Relaxed point defects in Ba2NiIrO6 (I4/mmm)

Each is one defect in a periodic cell, named by the atoms that it adds and removes. Nearby atoms may have rearranged, and its site needn't be the most stable one. Unless it was free, the lattice is the bulk crystal's, which may come from another functional.

One O vacancy (Ba64Ir32Ni32O191), relaxed in r2SCAN+U:
319
Lattice="0 -11.4035 0 -11.4035 0 0 0 0 -32.2652" pbc="T T T"
O -9.964 -9.964 -30.326
O -1.44 -9.964 -30.326
Ni -5.702 -5.702 -30.3
Ni 0 -5.702 -30.293
O -9.964 -1.44 -30.326
O -1.44 -1.44 -30.326
Ni -5.702 0 -30.293
O -7.2 -9.923 -30.24
O -4.203 -9.923 -30.24
Ir -8.57 -8.57 -30.234
Ir -2.834 -8.57 -30.234
O -9.923 -7.2 -30.24
O -7.201 -7.201 -30.213
O -4.202 -7.201 -30.213
O -1.481 -7.2 -30.24
O -9.923 -4.203 -30.24
O -7.201 -4.202 -30.213
O -4.202 -4.202 -30.213
O -1.481 -4.203 -30.24
Ir -8.57 -2.834 -30.234
Ir -2.834 -2.834 -30.234
O -7.2 -1.481 -30.24
O -4.203 -1.481 -30.24
Ni 0 0 -30.072
O -8.597 -8.597 -28.316
O -2.806 -8.597 -28.316
O -8.597 -2.806 -28.316
O -2.806 -2.806 -28.316
Ba -5.702 -8.552 -28.236
Ba 0 -8.549 -28.217
Ba -8.552 -5.702 -28.236
O -5.702 -5.702 -28.161
Ba -2.851 -5.702 -28.236
O 0 -5.702 -28.156
Ba -5.702 -2.851 -28.236
Ba 0 -2.855 -28.217
Ba -8.549 0 -28.217
O -5.702 0 -28.156
Ba -2.855 0 -28.217
O 0 0 -28.11
O -10.031 -10.031 -26.189
O -7.077 -10.029 -26.22
O -4.326 -10.029 -26.22
O -1.373 -10.031 -26.189
Ni -8.553 -8.553 -26.182
Ni -2.85 -8.553 -26.182
O -10.029 -7.077 -26.22
O -7.078 -7.078 -26.231
O -4.326 -7.078 -26.231
O -1.375 -7.077 -26.22
Ir -5.702 -5.702 -26.233
Ir 0 -5.702 -26.223
O -10.029 -4.326 -26.22
O -7.078 -4.326 -26.231
O -4.326 -4.326 -26.231
O -1.375 -4.326 -26.22
Ni -8.553 -2.85 -26.182
Ni -2.85 -2.85 -26.182
O -10.031 -1.373 -26.189
O -7.077 -1.375 -26.22
O -4.326 -1.375 -26.22
O -1.373 -1.373 -26.189
Ir -5.702 0 -26.223
Ir 0 0 -26.175
O -5.702 -5.702 -24.282
O 0 -5.702 -24.274
O -5.702 0 -24.274
Ba -5.702 -8.55 -24.2
Ba 0 -8.544 -24.187
Ba -8.55 -5.702 -24.2
Ba -2.853 -5.702 -24.2
Ba -5.702 -2.853 -24.2
Ba 0 -2.86 -24.187
Ba -8.544 0 -24.187
Ba -2.86 0 -24.187
O 0 0 -24.246
O -8.55 -8.55 -24.126
O -2.854 -8.55 -24.126
O -8.55 -2.854 -24.126
O -2.854 -2.854 -24.126
O -9.926 -9.926 -22.178
O -7.176 -9.927 -22.18
O -4.228 -9.927 -22.18
O -1.477 -9.926 -22.178
Ir -8.551 -8.551 -22.174
Ir -2.852 -8.551 -22.174
O -9.927 -7.176 -22.18
O -7.176 -7.176 -22.181
O -4.227 -7.176 -22.181
O -1.477 -7.176 -22.18
Ni -5.702 -5.702 -22.217
Ni 0 -5.702 -22.213
O -9.927 -4.228 -22.18
O -7.176 -4.227 -22.181
O -4.227 -4.227 -22.181
O -1.477 -4.228 -22.18
Ir -8.551 -2.852 -22.174
Ir -2.852 -2.852 -22.174
O -9.926 -1.477 -22.178
O -7.176 -1.477 -22.18
O -4.228 -1.477 -22.18
O -1.477 -1.477 -22.178
Ni -5.702 0 -22.213
Ni 0 0 -22.199
O -8.551 -8.551 -20.246
Ba -5.702 -8.552 -20.168
O -2.852 -8.551 -20.246
Ba 0 -8.551 -20.167
Ba -8.552 -5.702 -20.168
Ba -2.852 -5.702 -20.168
O -8.551 -2.852 -20.246
Ba -5.702 -2.852 -20.168
O -2.852 -2.852 -20.246
Ba 0 -2.852 -20.167
Ba -8.551 0 -20.167
Ba -2.852 0 -20.167
O -5.702 -5.702 -20.092
O 0 -5.702 -20.092
O -5.702 0 -20.092
O 0 0 -20.091
O -10.043 -10.043 -18.164
O -7.063 -10.043 -18.164
O -4.341 -10.043 -18.164
O -1.361 -10.043 -18.164
O -10.043 -7.063 -18.164
O -7.063 -7.063 -18.164
O -4.341 -7.063 -18.164
O -1.361 -7.063 -18.164
Ir -5.702 -5.702 -18.178
Ir 0 -5.702 -18.178
O -10.043 -4.341 -18.164
O -7.063 -4.341 -18.164
O -4.341 -4.341 -18.164
O -1.361 -4.341 -18.164
O -10.043 -1.361 -18.164
O -7.063 -1.361 -18.164
O -4.341 -1.361 -18.164
O -1.361 -1.361 -18.164
Ir -5.702 0 -18.178
Ir 0 0 -18.177
Ni -8.552 -8.552 -18.086
Ni -2.851 -8.552 -18.086
Ni -8.552 -2.851 -18.086
Ni -2.851 -2.851 -18.086
O -8.553 -8.553 -16.133
Ba -5.702 -8.552 -16.132
O -2.851 -8.553 -16.133
Ba 0 -8.552 -16.132
Ba -8.552 -5.702 -16.132
O -5.702 -5.702 -16.133
Ba -2.851 -5.702 -16.132
O 0 -5.702 -16.133
O -8.553 -2.851 -16.133
Ba -5.702 -2.851 -16.132
O -2.851 -2.851 -16.133
Ba 0 -2.852 -16.132
Ba -8.552 0 -16.132
O -5.702 0 -16.133
Ba -2.852 0 -16.132
O 0 0 -16.133
Ni -8.552 -8.552 -14.179
Ni -2.851 -8.552 -14.179
Ni -8.552 -2.851 -14.179
Ni -2.851 -2.851 -14.179
O -10.043 -10.043 -14.101
O -7.063 -10.043 -14.101
O -4.341 -10.043 -14.101
O -1.361 -10.043 -14.101
O -10.043 -7.063 -14.101
O -7.063 -7.063 -14.101
O -4.341 -7.063 -14.101
O -1.361 -7.063 -14.101
Ir -5.702 -5.702 -14.087
Ir 0 -5.702 -14.087
O -10.043 -4.341 -14.101
O -7.063 -4.341 -14.101
O -4.341 -4.341 -14.101
O -1.361 -4.341 -14.101
O -10.043 -1.361 -14.101
O -7.063 -1.361 -14.101
O -4.341 -1.361 -14.101
O -1.361 -1.361 -14.101
Ir -5.702 0 -14.087
Ir 0 0 -14.088
O -5.702 -5.702 -12.173
O 0 -5.702 -12.173
O -5.702 0 -12.173
O 0 0 -12.174
Ba -5.702 -8.552 -12.097
Ba 0 -8.551 -12.098
Ba -8.552 -5.702 -12.097
Ba -2.852 -5.702 -12.097
Ba -5.702 -2.852 -12.097
Ba 0 -2.852 -12.098
Ba -8.551 0 -12.098
Ba -2.852 0 -12.098
O -8.551 -8.551 -12.019
O -2.852 -8.551 -12.019
O -8.551 -2.852 -12.019
O -2.852 -2.852 -12.019
O -9.926 -9.926 -10.087
O -7.176 -9.927 -10.085
O -4.228 -9.927 -10.085
O -1.477 -9.926 -10.087
Ir -8.551 -8.551 -10.091
Ir -2.852 -8.551 -10.091
O -9.927 -7.176 -10.085
O -7.176 -7.176 -10.084
O -4.227 -7.176 -10.084
O -1.477 -7.176 -10.085
Ni 0 -5.702 -10.052
O -9.927 -4.228 -10.085
O -7.176 -4.227 -10.084
O -4.227 -4.227 -10.084
O -1.477 -4.228 -10.085
Ir -8.551 -2.852 -10.091
Ir -2.852 -2.852 -10.091
O -9.926 -1.477 -10.087
O -7.176 -1.477 -10.085
O -4.228 -1.477 -10.085
O -1.477 -1.477 -10.087
Ni -5.702 0 -10.052
Ni 0 0 -10.066
Ni -5.702 -5.702 -10.048
Ba -5.702 -8.55 -8.065
O -8.55 -8.55 -8.139
O -2.854 -8.55 -8.139
Ba 0 -8.544 -8.078
Ba -8.55 -5.702 -8.065
Ba -2.853 -5.702 -8.065
O -8.55 -2.854 -8.139
Ba -5.702 -2.853 -8.065
O -2.854 -2.854 -8.139
Ba 0 -2.86 -8.078
Ba -8.544 0 -8.078
Ba -2.86 0 -8.078
O -5.702 -5.702 -7.983
O 0 -5.702 -7.991
O -5.702 0 -7.991
O 0 0 -8.019
O -10.031 -10.031 -6.076
O -1.373 -10.031 -6.076
Ni -8.553 -8.553 -6.083
Ni -2.85 -8.553 -6.083
Ni -8.553 -2.85 -6.083
Ni -2.85 -2.85 -6.083
O -10.031 -1.373 -6.076
O -1.373 -1.373 -6.076
Ir 0 0 -6.09
O -7.077 -10.029 -6.045
O -4.326 -10.029 -6.045
O -10.029 -7.077 -6.045
O -7.078 -7.078 -6.034
O -4.326 -7.078 -6.034
O -1.375 -7.077 -6.045
Ir -5.702 -5.702 -6.032
Ir 0 -5.702 -6.042
O -10.029 -4.326 -6.045
O -7.078 -4.326 -6.034
O -4.326 -4.326 -6.034
O -1.375 -4.326 -6.045
O -7.077 -1.375 -6.045
O -4.326 -1.375 -6.045
Ir -5.702 0 -6.042
O 0 0 -4.155
O -5.702 -5.702 -4.104
O 0 -5.702 -4.109
O -5.702 0 -4.109
Ba -5.702 -8.552 -4.029
Ba 0 -8.549 -4.048
Ba -8.552 -5.702 -4.029
Ba -2.851 -5.702 -4.029
Ba -5.702 -2.851 -4.029
Ba 0 -2.855 -4.048
Ba -8.549 0 -4.048
Ba -2.855 0 -4.048
O -8.597 -8.597 -3.949
O -2.806 -8.597 -3.949
O -8.597 -2.806 -3.949
O -2.806 -2.806 -3.949
Ni 0 0 -2.193
O -7.201 -7.201 -2.052
O -4.202 -7.201 -2.052
O -7.201 -4.202 -2.052
O -4.202 -4.202 -2.052
O -7.2 -9.923 -2.025
O -4.203 -9.923 -2.025
Ir -8.57 -8.57 -2.031
Ir -2.834 -8.57 -2.031
O -9.923 -7.2 -2.025
O -1.481 -7.2 -2.025
Ni -5.702 -5.702 -1.965
Ni 0 -5.702 -1.972
O -9.923 -4.203 -2.025
O -1.481 -4.203 -2.025
Ir -8.57 -2.834 -2.031
Ir -2.834 -2.834 -2.031
O -7.2 -1.481 -2.025
O -4.203 -1.481 -2.025
Ni -5.702 0 -1.972
O -9.964 -9.964 -1.939
O -1.44 -9.964 -1.939
O -9.964 -1.44 -1.939
O -1.44 -1.44 -1.939
O -8.542 -8.542 0
Ba -5.702 -8.519 0
O -2.862 -8.542 0
Ba 0 -8.418 0
Ba -8.519 -5.702 0
O -5.702 -5.702 0
Ba -2.884 -5.702 0
O 0 -5.702 0
Ba 0 -2.986 0
O -8.542 -2.862 0
Ba -5.702 -2.884 0
O -2.862 -2.862 0
Ba -8.418 0 0
O -5.702 0 0
Ba -2.986 0 0
